Relaxed structures from a DFT study of an O vacancy near the interface of monoclinic HfO2(001) on amorphous SiO2

They can include metastable forms and reference structures, such as a clean host or a free molecule. Learned potentials proposed many of the starting structures, and made any amorphous part.

A reaction's end (H2Hf50O177Si39, charge +2), relaxed in HSE06:
268
Lattice="11.4649 0 0 0.1224 11.5557 0 0 0 26.6217" pbc="T T T"
O 0.52 4.12 0.041
O 10.486 1.872 0.082
O 2.885 8.689 0.08
O 7.942 8.885 0.096
O 3.448 11.363 0.107
O 1.209 6.772 0.236
O 6.114 4.193 0.299
O 2.77 2.338 0.504
O 9.634 5.332 0.543
O 0.593 9.341 0.505
O 7.454 0.316 0.578
Hf 5.695 11.445 0.61
O 5.485 7.06 0.722
Hf 3.575 6.829 0.889
Hf 9.997 9.059 0.946
Hf 0.77 2.281 1.197
Hf 7.723 4.55 1.219
Hf 9.116 0.843 1.368
Hf 4.688 3.235 1.361
Hf 2.396 10.137 1.544
Hf 0.121 5.63 1.569
Hf 6.812 8.065 1.658
O 1.183 0.359 1.777
O 8.287 2.746 1.796
O 3.593 4.97 1.761
O 5.823 9.796 1.878
O 10.628 7.406 2.01
O 5.444 1.506 2.351
O 10.111 10.749 2.384
O 0.891 3.824 2.532
O 7.73 6.226 2.459
O 3.264 8.397 2.567
O 10.804 1.801 2.723
O 8.605 8.723 2.716
O 6.287 4.083 2.816
O 3.811 10.999 2.833
O 1.623 6.311 2.87
O 8.114 0.606 3.244
O 3.511 2.904 3.207
O 10.309 5.169 3.232
O 1.223 9.783 3.271
O 5.858 7.637 3.466
Hf 0.201 0.052 3.625
Hf 7.129 2.341 3.638
Hf 2.603 4.673 3.678
Hf 9.491 7.019 3.686
Hf 4.816 9.402 3.741
Hf 3.952 1.118 4.005
Hf 10.839 3.407 4.127
Hf 6.303 5.755 4.145
Hf 1.75 7.985 4.116
Hf 8.652 10.365 4.058
O 1.914 0.856 4.413
O 8.834 3.081 4.508
O 4.306 5.439 4.492
O 6.637 10.085 4.462
O 11.211 7.616 4.583
O 5.837 1.389 5.013
O 10.517 10.61 5.031
O 1.276 3.699 5.098
O 8.203 5.984 5.116
O 3.617 8.322 5.168
O 11.127 1.523 5.326
O 6.59 3.867 5.38
O 2.049 6.137 5.449
O 8.943 8.434 5.384
O 4.377 10.772 5.409
O 3.571 2.142 5.88
O 1.349 9.032 5.942
O 8.257 11.398 5.877
O 10.478 4.441 5.954
O 5.945 6.708 6.023
Hf 1.569 1.819 6.25
Hf 8.477 4.098 6.324
Hf 3.915 6.436 6.346
Hf 10.841 8.68 6.332
Hf 6.287 11.04 6.27
Hf 9.88 0.476 6.667
Hf 5.288 2.868 6.652
Hf 7.719 7.371 6.746
Hf 3.076 9.724 6.75
Hf 0.736 5.137 6.782
O 2.114 11.509 7.029
O 8.942 2.278 7.142
O 6.772 9.201 7.115
O 4.372 4.662 7.178
O 11.266 6.928 7.272
O 6.15 1.165 7.61
O 10.824 10.346 7.624
O 1.625 3.442 7.716
O 8.554 5.705 7.775
O 3.97 8.008 7.783
O 0.068 1.361 7.928
O 7.004 3.676 7.996
O 2.403 6.014 8.102
O 9.283 8.245 8.103
O 4.799 10.57 8.053
O 8.707 0.078 8.484
O 4.224 2.577 8.472
O 11.104 4.757 8.62
O 1.973 9.374 8.556
O 6.601 7.019 8.663
Hf 5.678 8.772 8.808
Hf 1.039 11.198 8.836
Hf 7.872 1.904 8.883
Hf 3.292 4.339 8.98
Hf 10.19 6.55 9.09
Hf 4.647 0.809 9.165
Hf 0.137 2.958 9.35
Hf 9.31 9.906 9.347
Hf 7.082 5.197 9.427
Hf 2.435 7.655 9.491
O 2.683 0.364 9.598
O 9.612 2.437 9.855
O 5.099 4.886 9.945
O 7.145 9.589 9.949
O 0.506 7.116 9.969
O 11.163 10.243 10.123
O 6.51 0.836 10.215
O 2.005 3.281 10.307
O 8.904 5.357 10.416
O 4.362 8.381 10.428
O 0.457 1.049 10.534
O 7.299 3.275 10.535
H 4.957 10.608 10.538
O 2.926 5.726 10.718
O 9.665 7.846 10.809
O 4.294 1.713 11.005
H 4.551 11.061 11.014
O 11.221 3.896 11.239
O 8.973 10.971 11.151
O 1.964 8.774 11.256
Hf 2.304 1.245 11.476
Hf 9.197 3.595 11.57
O 6.671 6.164 11.621
Hf 6.136 2.117 11.791
Hf 4.75 5.687 11.808
Hf 11.497 8.107 11.826
Hf 7.232 10.345 11.832
Hf 10.789 11.525 11.813
Hf 1.517 4.577 12.055
Hf 3.635 9.299 12.114
O 3.122 11.156 12.199
Hf 8.423 6.914 12.505
O 5.027 3.782 12.584
O 1.45 6.728 12.667
O 7.775 8.752 12.651
O 11.027 9.799 12.657
O 9.66 1.617 12.806
O 2.524 2.84 12.832
O 7.229 0.631 12.915
O 7.617 3.019 13.018
O 3.99 7.496 13.047
O 5.465 10.437 13.015
O 0.773 0.538 13.09
O 9.334 4.878 13.113
O 10.496 6.966 13.287
O 3.248 5.205 13.387
O 4.755 1.504 13.539
Si 3.953 3.011 13.588
Si 8.278 1.684 13.666
O 0.433 4.623 13.681
Si 2.697 6.697 13.692
Si 10.572 5.448 14.019
O 1.694 9.673 14.193
Si 5.181 11.541 14.206
Si 0.888 11.155 14.402
O 8.096 6.789 14.459
O 3.965 10.905 15.01
O 10.854 10.91 14.997
O 3.839 3.306 15.118
O 2.338 7.29 15.141
O 8.21 1.649 15.278
O 6.146 0.22 15.354
O 1.579 0.3 15.626
O 10.402 5.248 15.606
Si 1.67 8.712 15.552
O 9.027 9.016 15.567
Si 8.278 7.584 15.839
O 0.127 8.588 15.95
Si 10.404 9.708 16.009
Si 6.895 1.345 16.242
Si 2.962 11.061 16.267
O 6.008 2.697 16.429
O 6.818 7.821 16.445
Si 4.602 3.517 16.521
O 4.739 5.111 16.7
O 2.51 9.543 16.658
O 9.094 6.831 17.039
Si 10.296 5.76 17.143
O 3.478 0.317 17.48
O 10.308 10.316 17.477
O 3.57 2.95 17.605
O 0.223 6.462 17.573
O 4.606 7.651 17.643
O 7.204 0.723 17.689
Si 6.103 8.28 17.802
Si 4.249 6.086 17.913
O 6.305 9.871 17.869
O 2.683 5.929 18.178
O 10.05 4.621 18.294
Si 3.109 1.625 18.385
O 1.533 1.6 18.684
Si 7.056 11.027 18.719
Si 1.255 6.304 18.807
Si 10.108 10.545 19.057
O 5.109 5.572 19.175
O 6.692 7.673 19.19
O 8.507 10.622 19.322
O 10.762 0.334 19.465
O 1.37 7.673 19.631
O 4.002 1.605 19.702
Si 10.764 4.326 19.756
O 0.699 5.139 19.772
Si 0.431 1.405 19.865
O 10.797 9.335 19.882
O 6.016 11.326 19.91
O 11.095 2.782 20.026
Si 6.205 6.385 20.034
O 7.461 5.444 20.341
Si 0.764 8.876 20.493
O 1.865 10.074 20.462
Si 4.867 0.711 20.718
O 9.849 4.8 21.002
O 1.246 0.946 21.205
O 5.465 6.781 21.427
O 5.86 1.683 21.524
Si 8.371 4.982 21.591
Si 2.249 11.18 21.597
O 3.857 11.471 21.592
O 5.24 4.172 21.969
O 0.551 8.455 22.047
O 7.764 3.57 22.166
Si 6.262 2.98 22.368
Si 5.04 5.68 22.529
O 8.323 6.16 22.729
O 1.746 10.566 23.03
O 3.546 5.816 23.062
Si 0.753 9.311 23.4
O 5.994 5.843 23.827
O 6.05 2.479 23.903
O 10.791 9.817 23.946
Si 7.39 6.598 23.992
O 7.131 8.167 24.246
O 10.144 0.714 24.308
O 11.248 3.006 24.401
O 1.689 4.736 24.352
Si 3.211 5.197 24.523
O 8.292 10.422 24.468
O 3.516 1.442 24.581
O 1.324 8.386 24.596
O 10.68 5.513 24.76
Si 9.818 10.781 24.773
Si 4.787 2.451 24.879
O 4.111 3.903 24.92
Si 0.32 4.386 25.048
Si 11.093 1.634 25.185
O 8.116 6.036 25.342
Si 7.286 9.427 25.261
O 1.122 1.104 25.686
O 3.462 6.249 25.67
O 5.954 10.215 25.684
Si 9.666 6.228 25.781
Si 2.757 1.125 25.976
O 10.136 7.73 26.02
Si 1.386 8.244 26.19
O 5.188 1.858 26.359
O 9.973 10.793 26.398
